Relaxed structures: P41212 Ti5Si4(001) on Im-3m W(100)

2 cells of Ti5Si4(001) on 9 of W(100), with [1-10] along [001]; the film is strained by +0.3% and +0.3% in the plane and −0.1% along its normal. The learned potential PET-MAD placed the film on the substrate, for up to three pairs of terminations. DFT then relaxed up to 6 Å on each side of the interface, with the rest of the substrate held and the rest of the film rigid, and the same atoms of each slab alone.

The interface (32 Si, 40 Ti and 72 W atoms), relaxed in r2SCAN+rVV10:
144
Lattice="9.4765 0 0 0 9.4765 0 0 0 38.4" pbc="T T F"
W 1.586 1.579 7.406
W 4.745 1.579 7.406
W 7.904 1.579 7.406
W 1.586 4.738 7.406
W 4.745 4.738 7.406
W 7.904 4.738 7.406
W 1.586 7.897 7.406
W 4.745 7.897 7.406
W 7.904 7.897 7.406
W 0.002 0.001 8.801
W 3.161 0.001 8.801
W 6.32 0.001 8.801
W 0.002 3.159 8.801
W 3.161 3.159 8.801
W 6.32 3.159 8.801
W 0.002 6.318 8.801
W 3.161 6.318 8.801
W 6.32 6.318 8.801
W 1.58 1.579 10.452
W 4.739 1.579 10.452
W 7.898 1.579 10.452
W 1.58 4.738 10.452
W 4.739 4.738 10.452
W 7.898 4.738 10.452
W 1.58 7.897 10.452
W 4.739 7.897 10.452
W 7.898 7.897 10.452
W 0 0 11.995
W 3.159 0 11.995
W 6.318 0 11.995
W 0 3.159 11.995
W 3.159 3.159 11.995
W 6.318 3.159 11.995
W 0 6.318 11.995
W 3.159 6.318 11.995
W 6.318 6.318 11.995
W 1.578 1.579 13.575
W 4.74 1.573 13.591
W 7.894 1.578 13.588
W 1.581 4.747 13.596
W 4.74 4.742 13.606
W 7.891 4.745 13.588
W 1.583 7.89 13.589
W 4.744 7.889 13.602
W 7.894 7.889 13.589
W 3.16 3.162 15.134
W 6.311 3.167 15.146
W 9.465 3.174 15.113
W 0.003 9.462 15.141
W 3.165 9.453 15.136
W 6.324 9.46 15.147
W 0 6.329 15.157
W 3.174 6.322 15.186
W 6.313 6.322 15.191
W 4.733 1.533 16.722
W 1.572 1.563 16.675
W 7.895 1.571 16.707
W 1.592 4.785 16.732
W 7.869 4.759 16.74
W 4.724 4.727 16.808
W 1.598 7.888 16.77
W 4.76 7.887 16.815
W 7.914 7.897 16.777
W 0.004 3.223 18.145
W 3.08 3.003 18.229
W 6.35 0.03 18.319
W 0.089 0.063 18.286
W 6.23 3.084 18.254
W 9.463 6.355 18.305
W 3.167 9.467 18.271
W 6.295 6.331 18.43
W 3.274 6.335 18.451
Si 8 1.676 19.448
Si 1.662 4.745 19.433
Si 4.69 1.482 19.588
Ti 7.738 4.472 19.824
Ti 1.64 7.987 19.94
Ti 7.992 8.088 19.962
Ti 4.111 3.806 20.394
Ti 4.808 8.501 20.397
Si 4.921 6.067 20.522
Ti 0.44 3.083 20.835
Si 0.165 0.442 20.938
Si 0.078 6.16 21.03
Ti 2.732 1.169 21.347
Ti 6.578 1.405 21.471
Ti 2.522 5.862 21.667
Ti 7.132 6.069 21.764
Si 7.7 3.532 22.303
Si 3.001 8.249 22.271
Si 6.725 8.398 22.317
Si 2.351 3.433 22.433
Ti 0.174 8.113 22.825
Ti 4.94 3.487 23.012
Ti 4.881 6.587 23.131
Ti 0.181 1.829 23.159
Ti 4.87 0.167 23.65
Ti 0.211 4.863 23.563
Si 2.075 0.23 23.896
Si 6.817 4.988 23.996
Si 7.691 0.252 24.05
Si 2.968 4.94 24.155
Ti 2.586 7.316 24.632
Ti 7.315 2.589 24.657
Ti 7.278 7.338 24.664
Ti 2.56 2.527 24.763
Si 4.918 2.136 25.274
Si 0.179 6.874 25.274
Si 0.169 3.049 25.451
Si 4.907 7.787 25.451
Ti 0.201 0.217 25.829
Ti 4.939 4.955 25.829
Ti 3.276 0.204 26.209
Ti 8.014 4.942 26.209
Ti 6.361 0.21 26.608
Ti 1.623 4.949 26.608
Si 6.379 3.012 26.974
Si 1.64 7.75 26.974
Si 1.635 2.158 27.135
Si 6.373 6.897 27.135
Ti 4.006 2.524 27.703
Ti 8.744 7.262 27.703
Ti 8.696 2.556 27.771
Ti 3.957 7.294 27.771
Si 8.298 0.186 28.342
Si 3.56 4.924 28.342
Si 4.502 0.198 28.488
Si 9.24 4.936 28.488
Ti 1.647 0.15 28.726
Ti 6.385 4.888 28.726
Ti 6.394 1.803 29.283
Ti 1.656 6.541 29.283
Ti 1.68 3.45 29.549
Ti 6.418 8.189 29.549
Si 4.522 3.526 30.084
Si 9.26 8.265 30.084
Si 8.224 3.541 30.176
Si 3.486 8.28 30.176
Ti 8.748 1.181 30.676
Ti 4.01 5.919 30.676
Ti 4.044 1.207 30.753
Ti 8.782 5.945 30.753
Si 1.653 1.35 31.056
Si 6.392 6.088 31.056

The strained slab of P41212 Ti5Si4(001) alone (32 Si and 40 Ti atoms), relaxed in r2SCAN+rVV10:
72
Lattice="9.4765 0 0 0 9.4765 0 0 0 25.6" pbc="T T F"
Si 6.311 0.829 6.964
Si 1.573 5.567 6.964
Ti 6.309 3.378 7.669
Ti 3.276 3.521 7.714
Ti 1.571 8.116 7.669
Ti 8.014 8.259 7.714
Si 0.137 0.661 8.348
Si 4.875 5.399 8.348
Ti 0.316 3.604 8.405
Ti 5.054 8.342 8.405
Si 4.805 1.524 8.653
Si 0.067 6.262 8.653
Ti 2.44 1.159 9.232
Ti 7.178 5.898 9.231
Ti 7.274 1.132 9.334
Ti 2.535 5.87 9.334
Si 7.686 3.506 9.855
Si 2.947 8.245 9.855
Si 2.173 3.479 10.028
Si 6.911 8.217 10.028
Ti 4.915 3.483 10.372
Ti 0.177 8.221 10.371
Ti 0.166 1.871 10.741
Ti 4.905 6.609 10.741
Ti 4.903 0.183 11.168
Ti 0.165 4.922 11.168
Si 2.054 0.218 11.554
Si 6.792 4.956 11.554
Si 7.739 0.201 11.742
Si 3.001 4.939 11.742
Ti 2.567 2.536 12.335
Ti 7.33 2.57 12.257
Ti 2.591 7.309 12.257
Ti 7.305 7.274 12.335
Si 4.929 2.143 12.871
Si 0.191 6.881 12.871
Si 0.181 3.055 13.048
Si 4.919 7.793 13.048
Ti 0.213 0.223 13.426
Ti 4.951 4.962 13.426
Ti 3.287 0.21 13.806
Ti 8.026 4.948 13.806
Ti 6.373 0.217 14.206
Ti 1.634 4.955 14.206
Si 6.39 3.018 14.571
Si 1.652 7.757 14.571
Si 1.647 2.165 14.733
Si 6.385 6.903 14.733
Ti 4.018 2.531 15.301
Ti 8.756 7.269 15.301
Ti 8.707 2.562 15.368
Ti 3.969 7.301 15.368
Si 8.309 0.193 15.939
Si 3.571 4.931 15.939
Si 4.513 0.205 16.086
Si 9.251 4.943 16.086
Ti 1.658 0.157 16.324
Ti 6.397 4.895 16.324
Ti 6.406 1.81 16.881
Ti 1.668 6.548 16.881
Ti 1.691 3.457 17.147
Ti 6.43 8.195 17.147
Si 4.534 3.533 17.681
Si 9.272 8.271 17.681
Si 8.236 3.548 17.774
Si 3.498 8.286 17.774
Ti 8.759 1.188 18.273
Ti 4.021 5.926 18.273
Ti 4.055 1.214 18.35
Ti 8.793 5.952 18.35
Si 1.665 1.356 18.654
Si 6.403 6.094 18.654

The interface (32 Si, 40 Ti and 72 W atoms), relaxed in r2SCAN+rVV10:
144
Lattice="9.4765 0 0 0 9.4765 0 0 0 38.4" pbc="T T F"
W 1.586 1.579 7.433
W 4.745 1.579 7.433
W 7.904 1.579 7.433
W 1.586 4.738 7.433
W 4.745 4.738 7.433
W 7.904 4.738 7.433
W 1.586 7.897 7.433
W 4.745 7.897 7.433
W 7.904 7.897 7.433
W 0.002 0.001 8.828
W 3.161 0.001 8.828
W 6.32 0.001 8.828
W 0.002 3.159 8.828
W 3.161 3.159 8.828
W 6.32 3.159 8.828
W 0.002 6.318 8.828
W 3.161 6.318 8.828
W 6.32 6.318 8.828
W 1.58 1.579 10.479
W 4.739 1.579 10.479
W 7.898 1.579 10.479
W 1.58 4.738 10.479
W 4.739 4.738 10.479
W 7.898 4.738 10.479
W 1.58 7.897 10.479
W 4.739 7.897 10.479
W 7.898 7.897 10.479
W 0 0 12.022
W 3.159 0 12.022
W 6.318 0 12.022
W 0 3.159 12.022
W 3.159 3.159 12.022
W 6.318 3.159 12.022
W 0 6.318 12.022
W 3.159 6.318 12.022
W 6.318 6.318 12.022
W 1.588 1.578 13.624
W 4.73 1.584 13.63
W 7.899 1.573 13.62
W 1.581 4.734 13.618
W 4.732 4.739 13.618
W 7.896 4.73 13.613
W 1.589 7.901 13.627
W 4.734 7.904 13.624
W 7.901 7.901 13.595
W 0.013 6.322 15.144
W 6.314 6.32 15.137
W 0.015 0.003 15.172
W 3.164 0.013 15.226
W 6.303 0.01 15.17
W 0.008 3.149 15.177
W 6.304 3.148 15.164
W 3.16 3.17 15.215
W 3.158 6.32 15.198
W 7.898 4.676 16.727
W 7.906 7.886 16.675
W 1.602 1.59 16.775
W 4.712 1.612 16.828
W 7.908 1.582 16.758
W 1.54 4.755 16.764
W 4.765 4.768 16.765
W 1.631 7.881 16.804
W 4.693 7.885 16.782
W 6.377 6.315 18.179
W 9.414 6.282 18.187
W 6.267 9.433 18.203
W 6.387 3.208 18.329
W 3.111 3.479 18.342
W 0.066 9.435 18.256
W 9.406 3.151 18.464
W 3.155 6.28 18.547
W 3.217 9.407 18.648
Si 1.751 1.788 19.425
Si 7.838 1.293 19.576
Si 7.867 4.845 19.681
Si 1.33 7.66 19.689
Si 4.969 7.707 19.677
Ti 7.928 7.776 19.803
Ti 4.565 2.314 19.924
Ti 5.447 5.09 20.301
Ti 0.827 5.139 20.42
Ti 0.714 0.217 20.907
Ti 5.609 0.35 20.859
Si 3.165 4.527 20.948
Si 3.119 0.748 21.313
Ti 3.117 7.524 21.604
Ti 7.663 2.804 21.657
Si 7.852 9.379 21.65
Ti 1.439 2.772 21.898
Ti 6.119 7.523 22.112
Ti 4.468 2.716 22.645
Ti 9.283 7.416 22.61
Si 9.248 4.689 22.817
Si 4.568 5.58 22.767
Si 9.225 1.12 23.019
Si 4.472 9.395 23.127
Ti 2.158 5.103 23.45
Ti 2.071 0.414 23.63
Ti 6.915 5.152 23.556
Ti 6.796 0.373 23.737
Si 6.476 2.815 24.189
Si 1.767 7.495 24.171
Si 2.551 2.8 24.333
Si 7.365 7.499 24.355
Ti 4.542 7.453 24.732
Ti 9.267 2.877 24.787
Ti 4.531 4.437 25.131
Ti 9.269 9.175 25.131
Ti 4.558 1.337 25.515
Ti 9.296 6.075 25.515
Si 7.367 1.332 25.892
Si 2.629 6.071 25.892
Si 1.736 1.343 26.073
Si 6.474 6.081 26.073
Ti 6.848 3.715 26.575
Ti 2.109 8.453 26.575
Ti 2.15 3.747 26.667
Ti 6.889 8.485 26.667
Si 9.262 4.131 27.212
Si 4.524 8.869 27.212
Si 4.541 3.201 27.391
Si 9.279 7.939 27.391
Ti 9.23 1.305 27.738
Ti 4.492 6.043 27.738
Ti 6.169 1.307 28.167
Ti 1.431 6.046 28.167
Ti 3.092 1.289 28.63
Ti 7.83 6.028 28.63
Si 7.786 3.296 28.886
Si 3.047 8.034 28.886
Si 3.071 4.123 29.027
Si 7.809 8.861 29.027
Ti 0.701 3.648 29.639
Ti 5.439 8.386 29.639
Ti 5.47 3.596 29.739
Ti 0.731 8.335 29.739
Si 0.999 1.26 30.284
Si 5.737 5.998 30.284
Ti 7.837 1.433 30.491
Ti 3.098 6.171 30.491
Si 5.122 1.228 30.602
Si 0.384 5.966 30.602
Ti 7.785 4.538 31.061
Ti 3.046 9.277 31.061

The strained slab of P41212 Ti5Si4(001) alone (32 Si and 40 Ti atoms), relaxed in r2SCAN+rVV10:
72
Lattice="9.4765 0 0 0 9.4765 0 0 0 25.6" pbc="T T F"
Si 0.473 2.742 7.048
Si 5.212 7.48 7.048
Ti 3.087 2.715 7.2
Ti 7.825 7.453 7.2
Si 5.652 2.726 7.491
Si 0.914 7.464 7.491
Ti 0.752 0.418 7.933
Ti 5.49 5.157 7.933
Ti 5.453 0.312 7.998
Ti 0.714 5.05 7.998
Si 3.089 4.736 8.635
Si 7.827 9.474 8.635
Si 3.08 0.732 8.729
Si 7.818 5.47 8.729
Ti 7.855 2.753 8.98
Ti 3.116 7.492 8.98
Ti 1.473 2.749 9.505
Ti 6.211 7.487 9.505
Ti 4.457 2.737 9.978
Ti 9.195 7.476 9.978
Si 9.289 0.869 10.275
Si 4.55 5.607 10.275
Si 9.269 4.652 10.421
Si 4.53 9.39 10.421
Ti 6.891 0.327 11.011
Ti 2.153 5.065 11.011
Ti 2.126 0.359 11.078
Ti 6.864 5.097 11.078
Si 6.485 2.728 11.575
Si 1.747 7.466 11.575
Si 2.622 2.737 11.788
Si 7.36 7.475 11.788
Ti 9.291 2.728 12.144
Ti 4.553 7.466 12.144
Ti 4.538 4.393 12.551
Ti 9.276 9.131 12.551
Ti 4.565 1.293 12.934
Ti 9.303 6.032 12.934
Si 7.374 1.289 13.312
Si 2.636 6.027 13.312
Si 1.743 1.299 13.493
Si 6.481 6.037 13.493
Ti 6.855 3.671 13.995
Ti 2.116 8.409 13.995
Ti 2.157 3.703 14.086
Ti 6.896 8.441 14.086
Si 9.269 4.087 14.632
Si 4.531 8.825 14.632
Si 4.548 3.157 14.811
Si 9.286 7.895 14.811
Ti 9.237 1.261 15.158
Ti 4.499 5.999 15.158
Ti 6.176 1.264 15.587
Ti 1.438 6.002 15.587
Ti 3.099 1.246 16.049
Ti 7.837 5.984 16.049
Si 7.793 3.253 16.306
Si 3.054 7.991 16.306
Si 3.078 4.08 16.447
Si 7.816 8.818 16.447
Ti 0.708 3.604 17.059
Ti 5.446 8.343 17.059
Ti 5.477 3.553 17.159
Ti 0.738 8.291 17.159
Si 1.006 1.216 17.704
Si 5.745 5.954 17.704
Ti 7.844 1.389 17.911
Ti 3.105 6.127 17.911
Si 5.129 1.184 18.022
Si 0.391 5.923 18.022
Ti 7.792 4.495 18.481
Ti 3.053 9.233 18.481

The interface (32 Si, 40 Ti and 72 W atoms), relaxed in r2SCAN+rVV10:
144
Lattice="9.4765 0 0 0 9.4765 0 0 0 38.4" pbc="T T F"
W 1.586 1.579 7.432
W 4.745 1.579 7.432
W 7.904 1.579 7.432
W 1.586 4.738 7.432
W 4.745 4.738 7.432
W 7.904 4.738 7.432
W 1.586 7.897 7.432
W 4.745 7.897 7.432
W 7.904 7.897 7.432
W 0.002 0.001 8.827
W 3.161 0.001 8.827
W 6.32 0.001 8.827
W 0.002 3.159 8.827
W 3.161 3.159 8.827
W 6.32 3.159 8.827
W 0.002 6.318 8.827
W 3.161 6.318 8.827
W 6.32 6.318 8.827
W 1.58 1.579 10.478
W 4.739 1.579 10.478
W 7.898 1.579 10.478
W 1.58 4.738 10.478
W 4.739 4.738 10.478
W 7.898 4.738 10.478
W 1.58 7.897 10.478
W 4.739 7.897 10.478
W 7.898 7.897 10.478
W 0 0 12.021
W 3.159 0 12.021
W 6.318 0 12.021
W 0 3.159 12.021
W 3.159 3.159 12.021
W 6.318 3.159 12.021
W 0 6.318 12.021
W 3.159 6.318 12.021
W 6.318 6.318 12.021
W 1.571 1.577 13.633
W 4.739 1.577 13.597
W 7.909 1.579 13.629
W 1.572 4.74 13.619
W 4.735 4.734 13.604
W 7.905 4.74 13.613
W 1.573 7.901 13.626
W 4.74 7.897 13.612
W 7.907 7.902 13.627
W 6.327 3.162 15.145
W 0.003 0.009 15.223
W 3.156 0.003 15.159
W 6.332 0.007 15.17
W 3.137 3.149 15.163
W 0.006 3.159 15.207
W 3.146 6.307 15.153
W 6.325 6.315 15.165
W 9.474 6.32 15.201
W 4.755 1.587 16.692
W 4.719 4.705 16.716
W 4.769 7.859 16.735
W 7.917 1.587 16.813
W 1.576 4.735 16.793
W 7.884 4.766 16.777
W 1.561 7.906 16.786
W 7.899 7.918 16.815
W 1.576 1.571 16.871
W 6.273 3.213 18.212
W 3.248 6.287 18.221
W 3.276 9.383 18.195
W 3.176 3.137 18.333
W 6.2 6.267 18.338
W 6.392 9.437 18.301
W 9.421 3.18 18.373
W 9.424 6.467 18.359
W 9.46 0.035 18.686
Ti 4.925 1.376 19.631
Si 1.907 7.803 19.64
Ti 1.478 5.123 19.844
Si 7.569 7.8 19.833
Si 7.599 1.983 19.899
Ti 7.821 4.841 19.946
Ti 4.63 7.835 20.22
Ti 2.27 0.84 20.261
Si 2.784 3.245 20.876
Ti 0.297 2.797 21.097
Ti 5.233 3.173 21.084
Ti 0.063 7.472 21.26
Si 5.706 5.553 21.452
Si 0.383 0.358 21.706
Si 4.389 0.406 21.875
Si 9.366 5.108 21.946
Ti 7.217 0.427 22.035
Ti 7.354 3.52 22.524
Ti 2.55 5.15 22.46
Ti 2.467 8.235 22.476
Ti 2.504 1.812 23.079
Ti 7.435 6.566 23.098
Si 4.507 6.755 23.161
Si 9.139 1.85 23.39
Si 5.394 1.928 23.47
Si 0.626 6.575 23.628
Ti 4.979 4.347 23.951
Ti 0.208 8.938 24.067
Ti 0.209 4.16 24.213
Ti 4.925 9.024 24.171
Si 2.59 3.791 24.712
Si 7.286 8.594 24.656
Si 7.293 4.69 24.844
Si 2.544 9.395 24.833
Ti 7.318 1.889 25.23
Ti 2.58 6.627 25.23
Ti 0.911 1.867 25.619
Ti 5.649 6.605 25.619
Ti 4.01 1.894 26.005
Ti 8.748 6.633 26.005
Si 4.013 4.699 26.366
Si 8.751 9.437 26.366
Si 8.745 3.815 26.565
Si 4.007 8.554 26.565
Ti 1.634 4.186 27.088
Ti 6.335 4.21 27.138
Ti 1.597 8.949 27.138
Ti 6.373 8.924 27.088
Si 5.937 1.854 27.734
Si 1.198 6.592 27.734
Si 2.151 1.869 27.869
Si 6.889 6.607 27.869
Ti 8.766 1.795 28.193
Ti 4.027 6.533 28.193
Ti 4.027 3.517 28.63
Ti 8.766 8.255 28.63
Ti 4.035 0.429 29.151
Ti 8.773 5.167 29.151
Si 6.78 0.392 29.427
Si 2.042 5.13 29.427
Si 1.27 0.396 29.492
Si 6.009 5.134 29.492
Ti 6.361 2.774 30.144
Ti 1.623 7.512 30.144
Ti 1.695 2.8 30.204
Ti 6.433 7.538 30.204
Si 8.759 2.994 30.652
Si 4.021 7.732 30.652
Ti 8.75 0.434 30.95
Ti 4.011 5.172 30.95
Si 4.034 2.561 31.043
Si 8.773 7.3 31.043

The strained slab of P41212 Ti5Si4(001) alone (32 Si and 40 Ti atoms), relaxed in r2SCAN+rVV10:
72
Lattice="9.4765 0 0 0 9.4765 0 0 0 25.6" pbc="T T F"
Ti 5.873 0.412 7.107
Ti 1.135 5.15 7.107
Si 7.276 2.498 7.541
Si 2.538 7.236 7.54
Ti 2.74 0.447 7.705
Ti 7.478 5.185 7.705
Si 2.571 3.085 7.856
Si 7.309 7.823 7.856
Ti 0.143 2.839 8.421
Ti 4.881 7.577 8.421
Ti 4.944 2.813 8.536
Ti 0.206 7.551 8.536
Si 0.68 0.445 9.148
Si 5.418 5.183 9.148
Si 4.632 0.417 9.283
Si 9.37 5.155 9.283
Ti 7.331 0.444 9.516
Ti 2.592 5.182 9.516
Ti 7.351 3.542 10.004
Ti 2.613 8.281 10.004
Ti 2.64 1.834 10.437
Ti 7.378 6.572 10.437
Si 9.241 1.904 10.782
Si 4.503 6.642 10.782
Si 5.44 1.884 10.965
Si 0.702 6.623 10.965
Ti 5.036 4.253 11.501
Ti 0.298 8.992 11.501
Ti 0.269 4.22 11.598
Ti 5.007 8.958 11.598
Si 2.635 3.819 12.104
Si 7.373 8.558 12.104
Si 7.368 4.722 12.284
Si 2.63 9.461 12.284
Ti 7.384 1.912 12.669
Ti 2.646 6.651 12.669
Ti 0.977 1.89 13.058
Ti 5.715 6.629 13.058
Ti 4.076 1.918 13.444
Ti 8.815 6.656 13.444
Si 4.079 4.722 13.805
Si 8.818 9.46 13.805
Si 8.812 3.839 14.004
Si 4.074 8.577 14.004
Ti 1.701 4.209 14.527
Ti 6.439 8.948 14.527
Ti 6.402 4.234 14.577
Ti 1.663 8.972 14.577
Si 6.003 1.877 15.173
Si 1.265 6.616 15.173
Si 2.218 1.893 15.308
Si 6.956 6.631 15.308
Ti 8.832 1.819 15.632
Ti 4.094 6.557 15.632
Ti 4.094 3.541 16.069
Ti 8.832 8.279 16.069
Ti 4.101 0.452 16.59
Ti 8.84 5.191 16.59
Si 1.337 0.42 16.931
Si 6.846 0.416 16.866
Si 2.108 5.154 16.866
Si 6.075 5.158 16.931
Ti 1.761 2.824 17.643
Ti 6.427 2.797 17.583
Ti 1.689 7.535 17.583
Ti 6.5 7.562 17.643
Si 8.825 3.018 18.091
Si 4.087 7.756 18.091
Ti 8.816 0.457 18.389
Ti 4.078 5.196 18.389
Si 4.101 2.585 18.482
Si 8.839 7.323 18.482
